Relaxed crystal structures

RuIrGa3 (I4mm), relaxed in r2SCAN:
{"group": "I4mm", "cell": {"a": 3.136, "c": 14.186}, "sites": [["Ga", "2a", 0, 0, 0], ["Ga", "2a", 0, 0, 0.2035], ["Ga", "2a", 0, 0, 0.8078], ["Ru", "2a", 0, 0, 0.3981], ["Ir", "2a", 0, 0, 0.6085]]}

RuIr2Ge7 (I4/mmm), relaxed in r2SCAN:
{"group": "I4/mmm", "cell": {"a": 8.706, "c": 8.658}, "sites": [["Ru", "4e", 0, 0, 0.341], ["Ir", "8i", 0.3405, 0, 0], ["Ge", "8j", 0.2524, 0.5, 0], ["Ge", "4d", 0, 0.5, 0.25], ["Ge", "16m", 0.164, 0.164, 0.1678]]}

BaRuIrAs2 (I-4m2), relaxed in r2SCAN:
{"group": "I-4m2", "cell": {"a": 4.118, "c": 12.721}, "sites": [["Ba", "2a", 0, 0, 0], ["Ru", "2c", 0, 0.5, 0.25], ["Ir", "2d", 0, 0.5, 0.75], ["As", "4e", 0, 0, 0.3521]]}

CsRuIrAs2 (I-4m2), relaxed in r2SCAN:
{"group": "I-4m2", "cell": {"a": 4.065, "c": 14.739}, "sites": [["Cs", "2a", 0, 0, 0], ["Ru", "2c", 0, 0.5, 0.25], ["Ir", "2d", 0, 0.5, 0.75], ["As", "4e", 0, 0, 0.3399]]}

CsRu2Ir2Ga2As2 (P-4m2), relaxed in r2SCAN:
{"group": "P-4m2", "cell": {"a": 4.104, "c": 10.461}, "sites": [["Cs", "1a", 0, 0, 0], ["As", "2f", 0.5, 0.5, 0.2167], ["Ru", "2g", 0, 0.5, 0.342], ["Ir", "2g", 0, 0.5, 0.6492], ["Ga", "1c", 0.5, 0.5, 0.5], ["Ga", "1d", 0, 0, 0.5]]}

CsRuIr3As4 (Pma2), relaxed in r2SCAN:
{"group": "Pma2", "cell": {"a": 15.495, "b": 5.636, "c": 5.64}, "sites": [["Cs", "2c", 0.25, 0.746, 0.25], ["Ru", "2a", 0, 0, -0.005], ["Ir", "2a", 0, 0, 0.4968], ["Ir", "2b", 0, 0.5, -0.0047], ["Ir", "2b", 0, 0.5, 0.4966], ["As", "4d", 0.0893, 0.2469, 0.2429], ["As", "4d", 0.0898, 0.7528, 0.7488]]}

CsRuIr2As3 (F222), relaxed in r2SCAN:
{"group": "F222", "cell": {"a": 5.668, "b": 17.025, "c": 15.247}, "sites": [["Cs", "8i", 0.25, 0.5944, 0.25], ["Ru", "8f", 0, 0.1673, 0], ["Ir", "4a", 0, 0, 0], ["Ir", "4b", 0, 0, 0.5], ["Ir", "8f", 0, 0.3338, 0], ["As", "16k", 0.2466, 0.0849, 0.0897], ["As", "8h", 0.25, 0.25, 0.9105]]}

KRuIr3As4 (Pma2), relaxed in r2SCAN:
{"group": "Pma2", "cell": {"a": 13.946, "b": 5.632, "c": 5.633}, "sites": [["K", "2c", 0.25, 0.7432, 0.25], ["Ru", "2a", 0, 0, -0.0075], ["Ir", "2a", 0, 0, 0.4946], ["Ir", "2b", 0, 0.5, -0.0071], ["Ir", "2b", 0, 0.5, 0.4943], ["As", "4d", 0.0994, 0.2468, 0.2405], ["As", "4d", 0.1, 0.7529, 0.7465]]}

Cs2RuIr3SiAs3 (P1), relaxed in r2SCAN:
{"group": "P1", "cell": {"a": 5.728, "b": 5.728, "c": 7.944, "alpha": 68.86, "beta": 89.93, "gamma": 89.82}, "sites": [["Cs", "1a", 0.25, 0.5, 0.5], ["Cs", "1a", 0.7465, -0.0018, 0.5028], ["Ru", "1a", -0.0008, 0, 0.0012], ["Ir", "1a", 0.4954, 0.0012, 0.0009], ["Ir", "1a", 0.0002, 0.4968, 0.0008], ["Ir", "1a", 0.4956, 0.4967, 0.0015], ["Si", "1a", 0.2458, 0.163, 0.1691], ["As", "1a", 0.7506, 0.663, 0.1782], ["As", "1a", 0.2448, 0.8435, 0.8186], ["As", "1a", 0.7512, 0.3369, 0.819]]}

CsRuIr2O6 (Cmcm), relaxed in r2SCAN:
{"group": "Cmcm", "cell": {"a": 9.389, "b": 5.357, "c": 13.762}, "sites": [["Cs", "4c", 0, 0.6659, 0.25], ["Ru", "4a", 0, 0, 0], ["Ir", "8e", 0.3351, 0, 0], ["O", "8f", 0, 0.3246, 0.0707], ["O", "16h", 0.1682, 0.8377, 0.0674]]}

CsRuIr2As3 (C2), relaxed in r2SCAN:
{"group": "C2", "cell": {"a": 17.03, "b": 5.667, "c": 8.154, "beta": 110.42}, "sites": [["Cs", "4c", 0.1549, 0.25, 0.4983], ["Ru", "4c", 0.168, -0.0022, 0.0031], ["Ir", "2a", 0, -0.0025, 0], ["Ir", "2a", 0, 0.498, 0], ["Ir", "4c", 0.1669, 0.498, 0.0033], ["As", "4c", 0.9442, 0.2443, 0.1764], ["As", "4c", 0.1141, 0.7513, 0.1804], ["As", "4c", 0.7814, 0.7481, 0.1795]]}

CsRuIr2As3 (P21/m), relaxed in r2SCAN:
{"group": "P2_1/m", "cell": {"a": 9.729, "b": 4.326, "c": 9.631, "beta": 120.7}, "sites": [["Cs", "2e", 0.6687, 0.25, 0.3309], ["Ru", "2e", 0.1769, 0.25, 0.0309], ["Ir", "2e", 0.9722, 0.25, 0.1517], ["Ir", "2e", 0.8495, 0.25, 0.8175], ["As", "2e", 0.6762, 0.25, 0.941], ["As", "2e", 0.0592, 0.25, 0.7312], ["As", "2e", 0.2752, 0.25, 0.3296]]}

CsRuIr2As3 (C2/m), relaxed in r2SCAN:
{"group": "I2/m", "cell": {"a": 12.045, "b": 15.279, "c": 12.012, "beta": 90.06}, "sites": [["Cs", "4i", 0.3447, 0, 0.1552], ["Cs", "4i", 0.6773, 0, 0.4886], ["Cs", "4i", 0.0114, 0, 0.8222], ["Ru", "4g", 0, 0.2487, 0], ["Ru", "8j", 0.3332, 0.2487, 0.0001], ["Ir", "8j", 0.0001, 0.2503, 0.3324], ["Ir", "8j", 0.3333, 0.2504, 0.3325], ["Ir", "8j", 0.6666, 0.2504, 0.3327], ["As", "8j", 0.1669, 0.16, -0.0002], ["As", "4h", 0.5, 0.1606, 0], ["As", "8j", 0.1664, 0.1605, 0.3366], ["As", "8j", 0.5002, 0.1607, 0.3361], ["As", "8j", 0.8334, 0.1611, 0.3363]]}
